Relaxed structures from a DFT study of these cases:
- imidazole adsorbed on bare TiN(100)
- the reaction imidazole → N2C3H3* + H* (by N-H scission, with the H going to the surface's N) on bare TiN(100)
- the reaction imidazole → C3H3N2* + H* (by C-H scission, on the surface's metal atoms) on bare TiN(100)
- the reaction imidazole → C3H3N2* + H* (by C-H scission, with the H going to the surface's N) on bare TiN(100)

They can include metastable forms and reference structures, such as a clean host or a free molecule. Learned potentials proposed many of the starting structures, and made any amorphous part.

A slab (C3H4N54Ti52), relaxed in r2SCAN+rVV10 with the first 52 atoms held:
113
Lattice="10.77 0 0 0 10.77 0 0 0 25" pbc="T T F"
N 0 0 6
Ti 2.071 0.414 6
N 4.142 0.828 6
Ti 6.214 1.243 6
N 8.285 1.657 6
Ti 10.356 2.071 6
N 1.657 2.485 6
Ti 3.728 2.9 6
N 5.799 3.314 6
Ti 7.87 3.728 6
N 9.942 4.142 6
Ti 1.243 4.557 6
N 3.314 4.971 6
Ti 5.385 5.385 6
N 7.456 5.799 6
Ti 9.527 6.214 6
N 0.828 6.628 6
Ti 2.9 7.042 6
N 4.971 7.456 6
Ti 7.042 7.87 6
N 9.113 8.285 6
Ti 0.414 8.699 6
N 2.485 9.113 6
Ti 4.557 9.527 6
N 6.628 9.942 6
Ti 8.699 10.356 6
Ti 0 0 8.112
N 2.071 0.414 8.112
Ti 4.142 0.828 8.112
N 6.214 1.243 8.112
Ti 8.285 1.657 8.112
N 10.356 2.071 8.112
Ti 1.657 2.485 8.112
N 3.728 2.9 8.112
Ti 5.799 3.314 8.112
N 7.87 3.728 8.112
Ti 9.942 4.142 8.112
N 1.243 4.557 8.112
Ti 3.314 4.971 8.112
N 5.385 5.385 8.112
Ti 7.456 5.799 8.112
N 9.527 6.214 8.112
Ti 0.828 6.628 8.112
N 2.9 7.042 8.112
Ti 4.971 7.456 8.112
N 7.042 7.87 8.112
Ti 9.113 8.285 8.112
N 0.414 8.699 8.112
Ti 2.485 9.113 8.112
N 4.557 9.527 8.112
Ti 6.628 9.942 8.112
N 8.699 10.356 8.112
Ti 2.072 0.416 10.225
N 4.143 0.825 10.243
Ti 6.213 1.238 10.223
N 8.283 1.657 10.239
Ti 10.355 2.07 10.227
N 1.657 2.486 10.24
Ti 3.728 2.903 10.223
N 5.798 3.317 10.242
Ti 7.869 3.728 10.226
N 9.941 4.143 10.239
Ti 1.243 4.557 10.226
N 3.315 4.972 10.241
Ti 5.383 5.404 10.24
N 7.456 5.8 10.242
Ti 9.524 6.214 10.222
N 0.831 6.628 10.242
Ti 2.92 7.044 10.235
N 4.971 7.456 10.242
Ti 7.022 7.867 10.234
N 9.11 8.284 10.242
Ti 0.419 8.697 10.222
N 2.487 9.113 10.241
Ti 4.561 9.508 10.24
N 6.629 9.94 10.241
Ti 8.7 10.355 10.226
N 0.001 10.768 10.24
Ti 4.142 0.833 12.232
Ti 8.286 1.66 12.235
Ti 1.656 2.483 12.235
Ti 5.8 3.31 12.232
Ti 9.942 4.144 12.234
Ti 3.308 4.968 12.235
Ti 7.463 5.799 12.235
Ti 0.826 6.629 12.233
Ti 9.116 8.283 12.234
Ti 2.478 9.114 12.233
Ti 6.636 9.945 12.233
Ti 10.768 10.768 12.235
Ti 4.972 7.451 12.34
N 2.07 0.415 12.396
N 6.215 1.243 12.397
N 10.356 2.071 12.394
N 3.728 2.899 12.396
N 7.871 3.727 12.395
N 1.241 4.555 12.392
N 5.388 5.372 12.39
N 9.528 6.213 12.393
N 2.884 7.039 12.376
N 7.059 7.874 12.376
N 0.414 8.7 12.393
N 4.554 9.54 12.394
N 8.7 10.357 12.393
N 4.97 7.46 14.585
H 5.395 5.419 15.043
H 4.544 9.507 14.982
C 4.751 8.513 15.346
C 5.191 6.402 15.433
C 5.102 6.827 16.728
N 4.821 8.171 16.653
H 4.691 8.797 17.429
H 5.209 6.314 17.667

A slab (C3H4N54Ti52), relaxed in r2SCAN+rVV10 with the first 52 atoms held:
113
Lattice="10.77 0 0 0 10.77 0 0 0 25" pbc="T T F"
N 0 0 6
Ti 2.071 0.414 6
N 4.142 0.828 6
Ti 6.214 1.243 6
N 8.285 1.657 6
Ti 10.356 2.071 6
N 1.657 2.485 6
Ti 3.728 2.9 6
N 5.799 3.314 6
Ti 7.87 3.728 6
N 9.942 4.142 6
Ti 1.243 4.557 6
N 3.314 4.971 6
Ti 5.385 5.385 6
N 7.456 5.799 6
Ti 9.527 6.214 6
N 0.828 6.628 6
Ti 2.9 7.042 6
N 4.971 7.456 6
Ti 7.042 7.87 6
N 9.113 8.285 6
Ti 0.414 8.699 6
N 2.485 9.113 6
Ti 4.557 9.527 6
N 6.628 9.942 6
Ti 8.699 10.356 6
Ti 0 0 8.112
N 2.071 0.414 8.112
Ti 4.142 0.828 8.112
N 6.214 1.243 8.112
Ti 8.285 1.657 8.112
N 10.356 2.071 8.112
Ti 1.657 2.485 8.112
N 3.728 2.9 8.112
Ti 5.799 3.314 8.112
N 7.87 3.728 8.112
Ti 9.942 4.142 8.112
N 1.243 4.557 8.112
Ti 3.314 4.971 8.112
N 5.385 5.385 8.112
Ti 7.456 5.799 8.112
N 9.527 6.214 8.112
Ti 0.828 6.628 8.112
N 2.9 7.042 8.112
Ti 4.971 7.456 8.112
N 7.042 7.87 8.112
Ti 9.113 8.285 8.112
N 0.414 8.699 8.112
Ti 2.485 9.113 8.112
N 4.557 9.527 8.112
Ti 6.628 9.942 8.112
N 8.699 10.356 8.112
Ti 2.073 0.413 10.226
N 4.143 0.827 10.239
Ti 6.215 1.244 10.226
N 8.286 1.654 10.243
Ti 10.356 2.067 10.223
N 1.656 2.484 10.24
Ti 3.728 2.9 10.227
N 5.8 3.315 10.24
Ti 7.871 3.732 10.222
N 9.941 4.145 10.242
Ti 1.242 4.555 10.226
N 3.313 4.972 10.24
Ti 5.384 5.386 10.226
N 7.457 5.801 10.243
Ti 9.524 6.233 10.24
N 0.828 6.628 10.242
Ti 2.896 7.042 10.223
N 4.974 7.457 10.242
Ti 7.061 7.874 10.235
N 9.113 8.285 10.242
Ti 0.394 8.695 10.235
N 2.482 9.112 10.242
Ti 4.56 9.526 10.222
N 6.629 9.942 10.242
Ti 8.703 10.337 10.241
N 0 10.768 10.242
Ti 0.007 0.002 12.233
Ti 4.142 0.829 12.234
Ti 8.284 1.663 12.232
Ti 1.658 2.486 12.235
Ti 5.799 3.313 12.235
Ti 9.942 4.139 12.232
Ti 3.314 4.972 12.235
Ti 7.451 5.796 12.235
Ti 0.834 6.628 12.235
Ti 4.968 7.456 12.234
Ti 2.489 9.113 12.234
Ti 6.62 9.942 12.234
Ti 9.114 8.28 12.341
N 2.073 0.415 12.393
N 6.212 1.244 12.396
N 10.357 2.072 12.397
N 3.728 2.9 12.394
N 7.87 3.727 12.396
N 1.244 4.555 12.395
N 5.384 5.384 12.393
N 9.53 6.201 12.392
N 2.901 7.041 12.393
N 7.025 7.866 12.377
N 0.431 8.703 12.377
N 4.556 9.529 12.392
N 8.696 10.369 12.395
N 9.112 8.288 14.584
H 9.442 6.228 15.041
H 8.783 10.354 14.985
C 8.947 9.351 15.346
C 9.283 7.22 15.431
C 9.222 7.649 16.726
N 9.009 9.005 16.653
H 8.914 9.635 17.43
H 9.308 7.131 17.664

A slab (C3H4N54Ti52), relaxed in r2SCAN+rVV10 with the first 52 atoms held:
113
Lattice="10.77 0 0 0 10.77 0 0 0 25" pbc="T T F"
N 0 0 6
Ti 2.071 0.414 6
N 4.142 0.828 6
Ti 6.214 1.243 6
N 8.285 1.657 6
Ti 10.356 2.071 6
N 1.657 2.485 6
Ti 3.728 2.9 6
N 5.799 3.314 6
Ti 7.87 3.728 6
N 9.942 4.142 6
Ti 1.243 4.557 6
N 3.314 4.971 6
Ti 5.385 5.385 6
N 7.456 5.799 6
Ti 9.527 6.214 6
N 0.828 6.628 6
Ti 2.9 7.042 6
N 4.971 7.456 6
Ti 7.042 7.87 6
N 9.113 8.285 6
Ti 0.414 8.699 6
N 2.485 9.113 6
Ti 4.557 9.527 6
N 6.628 9.942 6
Ti 8.699 10.356 6
Ti 0 0 8.112
N 2.071 0.414 8.112
Ti 4.142 0.828 8.112
N 6.214 1.243 8.112
Ti 8.285 1.657 8.112
N 10.356 2.071 8.112
Ti 1.657 2.485 8.112
N 3.728 2.9 8.112
Ti 5.799 3.314 8.112
N 7.87 3.728 8.112
Ti 9.942 4.142 8.112
N 1.243 4.557 8.112
Ti 3.314 4.971 8.112
N 5.385 5.385 8.112
Ti 7.456 5.799 8.112
N 9.527 6.214 8.112
Ti 0.828 6.628 8.112
N 2.9 7.042 8.112
Ti 4.971 7.456 8.112
N 7.042 7.87 8.112
Ti 9.113 8.285 8.112
N 0.414 8.699 8.112
Ti 2.485 9.113 8.112
N 4.557 9.527 8.112
Ti 6.628 9.942 8.112
N 8.699 10.356 8.112
N 10.767 -0.001 10.242
Ti 2.075 0.413 10.223
N 4.144 0.828 10.242
Ti 6.217 1.223 10.24
N 8.285 1.655 10.242
Ti 10.357 2.07 10.226
N 1.658 2.484 10.24
Ti 3.729 2.9 10.226
N 5.8 3.31 10.242
Ti 7.87 3.724 10.222
N 9.941 4.141 10.24
Ti 1.243 4.556 10.226
N 3.314 4.971 10.24
Ti 5.385 5.389 10.222
N 7.455 5.803 10.242
Ti 9.527 6.213 10.226
N 0.828 6.628 10.24
Ti 2.898 7.043 10.226
N 4.97 7.457 10.242
Ti 7.039 7.89 10.24
N 9.112 8.285 10.242
Ti 0.41 8.699 10.222
N 2.488 9.114 10.242
Ti 4.576 9.531 10.234
N 6.628 9.942 10.242
Ti 8.679 10.353 10.235
Ti 0.002 -0.001 12.234
Ti 4.136 0.829 12.235
Ti 8.291 1.66 12.235
Ti 1.656 2.485 12.235
Ti 5.799 3.317 12.232
Ti 9.942 4.143 12.235
Ti 3.314 4.969 12.235
Ti 7.457 5.794 12.231
Ti 0.829 6.627 12.235
Ti 4.963 7.453 12.233
Ti 9.12 8.284 12.234
Ti 2.483 9.114 12.234
Ti 6.628 9.946 12.34
N 2.071 0.415 12.393
N 6.211 1.256 12.39
N 10.357 2.072 12.393
N 3.727 2.901 12.395
N 7.871 3.729 12.395
N 1.243 4.556 12.394
N 5.384 5.384 12.397
N 9.528 6.212 12.396
N 2.899 7.041 12.394
N 7.045 7.858 12.394
N 0.414 8.698 12.393
N 4.54 9.523 12.375
N 8.715 10.359 12.378
N 6.601 9.932 14.585
H 6.173 1.202 15.042
H 6.971 7.873 14.98
C 6.758 8.865 15.343
C 6.341 0.212 15.432
N 6.607 9.192 16.649
C 6.341 10.538 16.723
H 6.676 8.554 17.422
H 6.177 0.27 17.66

A slab (C3H4N54Ti52), relaxed in r2SCAN+rVV10 with the first 52 atoms held:
113
Lattice="10.77 0 0 0 10.77 0 0 0 25" pbc="T T F"
N 0 0 6
Ti 2.071 0.414 6
N 4.142 0.828 6
Ti 6.214 1.243 6
N 8.285 1.657 6
Ti 10.356 2.071 6
N 1.657 2.485 6
Ti 3.728 2.9 6
N 5.799 3.314 6
Ti 7.87 3.728 6
N 9.942 4.142 6
Ti 1.243 4.557 6
N 3.314 4.971 6
Ti 5.385 5.385 6
N 7.456 5.799 6
Ti 9.527 6.214 6
N 0.828 6.628 6
Ti 2.9 7.042 6
N 4.971 7.456 6
Ti 7.042 7.87 6
N 9.113 8.285 6
Ti 0.414 8.699 6
N 2.485 9.113 6
Ti 4.557 9.527 6
N 6.628 9.942 6
Ti 8.699 10.356 6
Ti 0 0 8.112
N 2.071 0.414 8.112
Ti 4.142 0.828 8.112
N 6.214 1.243 8.112
Ti 8.285 1.657 8.112
N 10.356 2.071 8.112
Ti 1.657 2.485 8.112
N 3.728 2.9 8.112
Ti 5.799 3.314 8.112
N 7.87 3.728 8.112
Ti 9.942 4.142 8.112
N 1.243 4.557 8.112
Ti 3.314 4.971 8.112
N 5.385 5.385 8.112
Ti 7.456 5.799 8.112
N 9.527 6.214 8.112
Ti 0.828 6.628 8.112
N 2.9 7.042 8.112
Ti 4.971 7.456 8.112
N 7.042 7.87 8.112
Ti 9.113 8.285 8.112
N 0.414 8.699 8.112
Ti 2.485 9.113 8.112
N 4.557 9.527 8.112
Ti 6.628 9.942 8.112
N 8.699 10.356 8.112
N 10.769 0 10.242
Ti 2.067 0.414 10.222
N 4.146 0.829 10.242
Ti 6.233 1.246 10.239
N 8.284 1.657 10.242
Ti 10.336 2.068 10.24
N 1.654 2.484 10.242
Ti 3.732 2.899 10.222
N 5.801 3.314 10.242
Ti 7.873 3.709 10.235
N 9.941 4.141 10.242
Ti 1.244 4.556 10.226
N 3.315 4.97 10.24
Ti 5.386 5.386 10.226
N 7.457 5.796 10.242
Ti 9.527 6.21 10.222
N 0.828 6.627 10.24
Ti 2.9 7.042 10.226
N 4.971 7.457 10.24
Ti 7.042 7.874 10.222
N 9.112 8.287 10.242
Ti 0.413 8.697 10.226
N 2.485 9.113 10.24
Ti 4.556 9.528 10.226
N 6.628 9.943 10.242
Ti 8.695 10.375 10.235
Ti 4.139 0.828 12.232
Ti 1.662 2.486 12.231
Ti 5.796 3.32 12.235
Ti 9.942 4.15 12.234
Ti 3.313 4.971 12.235
Ti 7.456 5.802 12.234
Ti 0.829 6.629 12.235
Ti 4.971 7.455 12.235
Ti 9.113 8.281 12.234
Ti 2.487 9.113 12.235
Ti 6.627 9.935 12.235
Ti 0.003 10.763 12.234
Ti 8.28 1.656 12.34
N 2.072 0.413 12.396
N 6.201 1.24 12.39
N 10.368 2.074 12.394
N 3.727 2.9 12.395
N 7.867 3.744 12.377
N 1.244 4.557 12.396
N 5.384 5.386 12.393
N 9.528 6.214 12.393
N 2.9 7.042 12.394
N 7.041 7.87 12.393
N 0.415 8.697 12.393
N 4.555 9.526 12.396
N 8.703 10.339 12.376
N 8.29 1.647 14.584
H 6.251 1.211 15.04
H 10.338 2.07 14.984
C 9.345 1.856 15.346
C 7.235 1.411 15.431
C 7.663 1.479 16.726
N 9.006 1.763 16.653
H 9.633 1.882 17.43
H 7.152 1.356 17.664

A slab (C3H4N54Ti52), relaxed in r2SCAN+rVV10 with the first 52 atoms held:
113
Lattice="10.77 0 0 0 10.77 0 0 0 25" pbc="T T F"
N 0 0 6
Ti 2.071 0.414 6
N 4.142 0.828 6
Ti 6.214 1.243 6
N 8.285 1.657 6
Ti 10.356 2.071 6
N 1.657 2.485 6
Ti 3.728 2.9 6
N 5.799 3.314 6
Ti 7.87 3.728 6
N 9.942 4.142 6
Ti 1.243 4.557 6
N 3.314 4.971 6
Ti 5.385 5.385 6
N 7.456 5.799 6
Ti 9.527 6.214 6
N 0.828 6.628 6
Ti 2.9 7.042 6
N 4.971 7.456 6
Ti 7.042 7.87 6
N 9.113 8.285 6
Ti 0.414 8.699 6
N 2.485 9.113 6
Ti 4.557 9.527 6
N 6.628 9.942 6
Ti 8.699 10.356 6
Ti 0 0 8.112
N 2.071 0.414 8.112
Ti 4.142 0.828 8.112
N 6.214 1.243 8.112
Ti 8.285 1.657 8.112
N 10.356 2.071 8.112
Ti 1.657 2.485 8.112
N 3.728 2.9 8.112
Ti 5.799 3.314 8.112
N 7.87 3.728 8.112
Ti 9.942 4.142 8.112
N 1.243 4.557 8.112
Ti 3.314 4.971 8.112
N 5.385 5.385 8.112
Ti 7.456 5.799 8.112
N 9.527 6.214 8.112
Ti 0.828 6.628 8.112
N 2.9 7.042 8.112
Ti 4.971 7.456 8.112
N 7.042 7.87 8.112
Ti 9.113 8.285 8.112
N 0.414 8.699 8.112
Ti 2.485 9.113 8.112
N 4.557 9.527 8.112
Ti 6.628 9.942 8.112
N 8.699 10.356 8.112
N 10.767 -0.001 10.242
Ti 2.075 0.414 10.222
N 4.144 0.829 10.242
Ti 6.216 1.223 10.235
N 8.285 1.656 10.241
Ti 10.357 2.071 10.226
N 1.658 2.485 10.24
Ti 3.729 2.902 10.226
N 5.8 3.311 10.242
Ti 7.87 3.725 10.222
N 9.941 4.142 10.24
Ti 1.243 4.557 10.226
N 3.315 4.972 10.24
Ti 5.386 5.389 10.222
N 7.455 5.803 10.242
Ti 9.526 6.213 10.226
N 0.828 6.629 10.24
Ti 2.899 7.043 10.226
N 4.971 7.458 10.242
Ti 7.038 7.891 10.234
N 9.112 8.285 10.242
Ti 0.411 8.699 10.222
N 2.489 9.114 10.242
Ti 4.576 9.531 10.239
N 6.627 9.942 10.242
Ti 8.679 10.353 10.241
Ti 0.006 0.001 12.232
Ti 4.14 0.835 12.235
Ti 8.285 1.666 12.233
Ti 1.656 2.486 12.235
Ti 5.799 3.318 12.234
Ti 9.943 4.144 12.235
Ti 3.314 4.97 12.235
Ti 7.456 5.796 12.234
Ti 0.83 6.628 12.235
Ti 4.971 7.45 12.235
Ti 9.116 8.278 12.234
Ti 2.482 9.113 12.232
Ti 6.623 9.941 12.34
N 2.071 0.415 12.396
N 6.21 1.26 12.375
N 10.357 2.072 12.397
N 3.727 2.902 12.393
N 7.871 3.729 12.393
N 1.243 4.557 12.394
N 5.385 5.385 12.393
N 9.528 6.213 12.393
N 2.898 7.041 12.395
N 7.046 7.855 12.377
N 0.415 8.698 12.396
N 4.544 9.525 12.39
N 8.711 10.359 12.394
N 6.626 9.957 14.583
H 4.592 9.497 15.041
H 8.661 10.439 14.981
C 7.67 10.219 15.344
C 5.569 9.731 15.431
C 5.985 9.861 16.726
N 7.322 10.171 16.651
H 7.94 10.333 17.426
H 5.469 9.764 17.664

A slab (C3H4N54Ti52), relaxed in r2SCAN+rVV10 with the first 52 atoms held:
113
Lattice="10.77 0 0 0 10.77 0 0 0 25" pbc="T T F"
N 0 0 6
Ti 2.071 0.414 6
N 4.142 0.828 6
Ti 6.214 1.243 6
N 8.285 1.657 6
Ti 10.356 2.071 6
N 1.657 2.485 6
Ti 3.728 2.9 6
N 5.799 3.314 6
Ti 7.87 3.728 6
N 9.942 4.142 6
Ti 1.243 4.557 6
N 3.314 4.971 6
Ti 5.385 5.385 6
N 7.456 5.799 6
Ti 9.527 6.214 6
N 0.828 6.628 6
Ti 2.9 7.042 6
N 4.971 7.456 6
Ti 7.042 7.87 6
N 9.113 8.285 6
Ti 0.414 8.699 6
N 2.485 9.113 6
Ti 4.557 9.527 6
N 6.628 9.942 6
Ti 8.699 10.356 6
Ti 0 0 8.112
N 2.071 0.414 8.112
Ti 4.142 0.828 8.112
N 6.214 1.243 8.112
Ti 8.285 1.657 8.112
N 10.356 2.071 8.112
Ti 1.657 2.485 8.112
N 3.728 2.9 8.112
Ti 5.799 3.314 8.112
N 7.87 3.728 8.112
Ti 9.942 4.142 8.112
N 1.243 4.557 8.112
Ti 3.314 4.971 8.112
N 5.385 5.385 8.112
Ti 7.456 5.799 8.112
N 9.527 6.214 8.112
Ti 0.828 6.628 8.112
N 2.9 7.042 8.112
Ti 4.971 7.456 8.112
N 7.042 7.87 8.112
Ti 9.113 8.285 8.112
N 0.414 8.699 8.112
Ti 2.485 9.113 8.112
N 4.557 9.527 8.112
Ti 6.628 9.942 8.112
N 8.699 10.356 8.112
N 0 -0.001 10.242
Ti 2.073 0.413 10.226
N 4.143 0.828 10.24
Ti 6.214 1.243 10.226
N 8.286 1.654 10.242
Ti 10.356 2.067 10.222
N 1.656 2.485 10.24
Ti 3.728 2.9 10.226
N 5.8 3.315 10.24
Ti 7.871 3.732 10.222
N 9.941 4.146 10.242
Ti 1.242 4.556 10.226
N 3.313 4.972 10.24
Ti 5.384 5.386 10.226
N 7.455 5.801 10.242
Ti 9.524 6.233 10.241
N 0.827 6.628 10.241
Ti 2.896 7.043 10.222
N 4.974 7.457 10.242
Ti 7.062 7.874 10.234
N 9.113 8.285 10.242
Ti 0.394 8.696 10.235
N 2.482 9.112 10.242
Ti 4.561 9.527 10.222
N 6.629 9.942 10.242
Ti 8.702 10.336 10.24
Ti 0.006 0.004 12.235
Ti 4.141 0.829 12.235
Ti 8.284 1.66 12.232
Ti 1.657 2.487 12.235
Ti 5.799 3.313 12.235
Ti 9.942 4.136 12.231
Ti 3.316 4.97 12.235
Ti 7.449 5.797 12.234
Ti 0.837 6.627 12.233
Ti 4.968 7.456 12.234
Ti 2.488 9.113 12.234
Ti 6.621 9.942 12.235
Ti 9.113 8.29 12.34
N 2.072 0.415 12.393
N 6.213 1.244 12.396
N 10.357 2.072 12.396
N 3.728 2.9 12.394
N 7.87 3.727 12.396
N 1.244 4.555 12.397
N 5.384 5.384 12.394
N 9.53 6.201 12.394
N 2.9 7.041 12.393
N 7.026 7.867 12.377
N 0.431 8.702 12.376
N 4.556 9.528 12.393
N 8.696 10.369 12.39
N 9.123 8.282 14.585
H 9.586 6.242 14.979
H 8.678 10.319 15.045
C 9.372 7.234 15.344
C 8.903 9.339 15.434
N 9.319 7.579 16.652
C 9.021 8.919 16.728
H 9.473 6.958 17.427
H 8.923 9.433 17.667
